Relaxed crystal structures

Ba4PtTe (R-3m), relaxed in r2SCAN+rVV10:
{"group": "R-3m", "cell": {"a": 4.649, "c": 46.912}, "sites": [["Pt", "3a", 0, 0, 0], ["Te", "3b", 0, 0, 0.5], ["Ba", "6c", 0, 0, 0.3681], ["Ba", "6c", 0, 0, 0.1212]]}

Ba8PtTe5 (R-3m), relaxed in r2SCAN+rVV10:
{"group": "R-3m", "cell": {"a": 4.843, "c": 95.071}, "sites": [["Pt", "3a", 0, 0, 0], ["Te", "3b", 0, 0, 0.5], ["Te", "6c", 0, 0, 0.7459], ["Te", "6c", 0, 0, 0.123], ["Ba", "6c", 0, 0, 0.6829], ["Ba", "6c", 0, 0, 0.058], ["Ba", "6c", 0, 0, 0.435], ["Ba", "6c", 0, 0, 0.8116]]}

Ba6PdTe3 (P-3m1), relaxed in r2SCAN+rVV10:
{"group": "P-3m1", "cell": {"a": 4.817, "c": 23.45}, "sites": [["Pd", "1a", 0, 0, 0], ["Te", "1b", 0, 0, 0.5], ["Te", "2d", "1/3", "2/3", 0.3219], ["Ba", "2d", "1/3", "2/3", 0.069], ["Ba", "2c", 0, 0, 0.2353], ["Ba", "2d", "1/3", "2/3", 0.5878]]}

Ra6PdTe3 (P-3m1), relaxed in r2SCAN+rVV10:
{"group": "P-3m1", "cell": {"a": 4.923, "c": 24.53}, "sites": [["Pd", "1a", 0, 0, 0], ["Te", "1b", 0, 0, 0.5], ["Te", "2d", "1/3", "2/3", 0.3234], ["Ra", "2d", "1/3", "2/3", 0.0682], ["Ra", "2c", 0, 0, 0.2351], ["Ra", "2d", "1/3", "2/3", 0.5875]]}

Rb2Ra5Pd2Te2 (P-3m1), relaxed in r2SCAN+rVV10:
{"group": "P-3m1", "cell": {"a": 4.871, "c": 28.496}, "sites": [["Ra", "1a", 0, 0, 0], ["Te", "2d", "1/3", "2/3", 0.0765], ["Ra", "2d", "1/3", "2/3", 0.8468], ["Pd", "2c", 0, 0, 0.2234], ["Ra", "2d", "1/3", "2/3", 0.2791], ["Rb", "2d", "1/3", "2/3", 0.5764]]}

Ra7BaPd2Te2 (P-3m1), relaxed in r2SCAN+rVV10:
{"group": "P-3m1", "cell": {"a": 4.773, "c": 31.947}, "sites": [["Ba", "1a", 0, 0, 0], ["Te", "2d", "1/3", "2/3", 0.066], ["Ra", "2d", "1/3", "2/3", 0.8648], ["Ra", "2d", "1/3", "2/3", 0.2689], ["Pd", "2c", 0, 0, 0.3233], ["Ra", "2d", "1/3", "2/3", 0.6224], ["Ra", "1b", 0, 0, 0.5]]}

Ra7BaPd2Te2 (P3m1), relaxed in r2SCAN+rVV10:
{"group": "P3m1", "cell": {"a": 4.777, "c": 31.858}, "sites": [["Ba", "1a", 0, 0, 0], ["Te", "1b", "1/3", "2/3", 0.0661], ["Ra", "1c", "2/3", "1/3", 0.1357], ["Ra", "1b", "1/3", "2/3", 0.2669], ["Pd", "1c", "2/3", "1/3", 0.3209], ["Ra", "1a", 0, 0, 0.3755], ["Ra", "1c", "2/3", "1/3", 0.4983], ["Ra", "1a", 0, 0, 0.6235], ["Pd", "1b", "1/3", "2/3", 0.6786], ["Ra", "1c", "2/3", "1/3", 0.7324], ["Ra", "1b", "1/3", "2/3", 0.8643], ["Te", "1c", "2/3", "1/3", 0.9339]]}

Ra6BaIr2Te2 (P-3m1), relaxed in r2SCAN+rVV10:
{"group": "P-3m1", "cell": {"a": 4.855, "c": 25.297}, "sites": [["Ba", "1a", 0, 0, 0], ["Te", "2d", "1/3", "2/3", 0.082], ["Ra", "2d", "1/3", "2/3", 0.8316], ["Ra", "2c", 0, 0, 0.332], ["Ir", "2d", "1/3", "2/3", 0.6027], ["Ra", "2d", "1/3", "2/3", 0.4471]]}

Ra6BaPt2Te2 (P-3m1), no spin, relaxed in r2SCAN+rVV10:
{"group": "P-3m1", "cell": {"a": 4.783, "c": 27.502}, "sites": [["Ba", "1a", 0, 0, 0], ["Te", "2d", "1/3", "2/3", 0.0765], ["Ra", "2d", "1/3", "2/3", 0.8435], ["Ra", "2c", 0, 0, 0.307], ["Pt", "2d", "1/3", "2/3", 0.6326], ["Ra", "2d", "1/3", "2/3", 0.4279]]}

Ra7BaPt2Te2 (P3m1), relaxed in r2SCAN+rVV10:
{"group": "P3m1", "cell": {"a": 4.766, "c": 31.616}, "sites": [["Ba", "1a", 0, 0, 0], ["Te", "1b", "1/3", "2/3", 0.0668], ["Ra", "1c", "2/3", "1/3", 0.1368], ["Ra", "1b", "1/3", "2/3", 0.2686], ["Pt", "1c", "2/3", "1/3", 0.321], ["Ra", "1a", 0, 0, 0.3745], ["Ra", "1c", "2/3", "1/3", 0.4987], ["Ra", "1a", 0, 0, 0.625], ["Pt", "1b", "1/3", "2/3", 0.6789], ["Ra", "1c", "2/3", "1/3", 0.7311], ["Ra", "1b", "1/3", "2/3", 0.8633], ["Te", "1c", "2/3", "1/3", 0.9332]]}

Ra7BaPd2Te2 (P3m1), no spin, relaxed in r2SCAN+rVV10:
{"group": "P3m1", "cell": {"a": 4.784, "c": 31.699}, "sites": [["Ba", "1a", 0, 0, 0], ["Te", "1b", "1/3", "2/3", 0.0658], ["Ra", "1c", "2/3", "1/3", 0.1364], ["Ra", "1a", 0, 0, 0.2663], ["Ra", "1c", "2/3", "1/3", 0.3896], ["Pd", "1a", 0, 0, 0.4443], ["Ra", "1b", "1/3", "2/3", 0.4982], ["Ra", "1a", 0, 0, 0.6229], ["Pd", "1b", "1/3", "2/3", 0.6772], ["Ra", "1c", "2/3", "1/3", 0.7318], ["Ra", "1b", "1/3", "2/3", 0.8636], ["Te", "1c", "2/3", "1/3", 0.9331]]}

Ra7BaPd2Te2 (P21/m), relaxed in r2SCAN+rVV10:
{"group": "P2_1/m", "cell": {"a": 8.311, "b": 4.779, "c": 31.927, "beta": 95.11}, "sites": [["Ba", "2e", 0.2504, 0.25, 0.0001], ["Te", "2e", 0.9396, 0.25, 0.0659], ["Te", "2e", 0.5598, 0.25, 0.9337], ["Ra", "2e", 0.6324, 0.25, 0.136], ["Ra", "2e", 0.87, 0.25, 0.8642], ["Ra", "2e", -0.0019, 0.25, 0.266], ["Ra", "2e", 0.4814, 0.25, 0.7338], ["Pd", "2e", 0.6959, 0.25, 0.3204], ["Ra", "2e", 0.4014, 0.25, 0.383], ["Ra", "2e", 0.1413, 0.25, 0.6192], ["Pd", "2e", 0.4339, 0.25, 0.559], ["Ra", "2e", 0.7294, 0.25, 0.4993]]}
